Relaxed crystal structures

Mg4Sb2O9 (P-3c1), relaxed in HSE06:
{"group": "P-3c1", "cell": {"a": 5.163, "c": 13.952}, "sites": [["Mg", "4d", "1/3", "2/3", 0.0176], ["Mg", "4d", "1/3", "2/3", 0.3131], ["Sb", "4c", 0, 0, 0.1444], ["O", "6f", 0.285, 0, 0.25], ["O", "12g", 0.0288, 0.351, 0.9142]]}

Li2Zr4O9 (P-3c1), relaxed in HSE06:
{"group": "P-3c1", "cell": {"a": 5.375, "c": 14.55}, "sites": [["Li", "4c", 0, 0, 0.152], ["Zr", "4d", "1/3", "2/3", 0.0281], ["Zr", "4d", "1/3", "2/3", 0.3122], ["O", "6f", 0.3285, 0, 0.25], ["O", "12g", 0.0371, 0.3891, 0.9194]]}
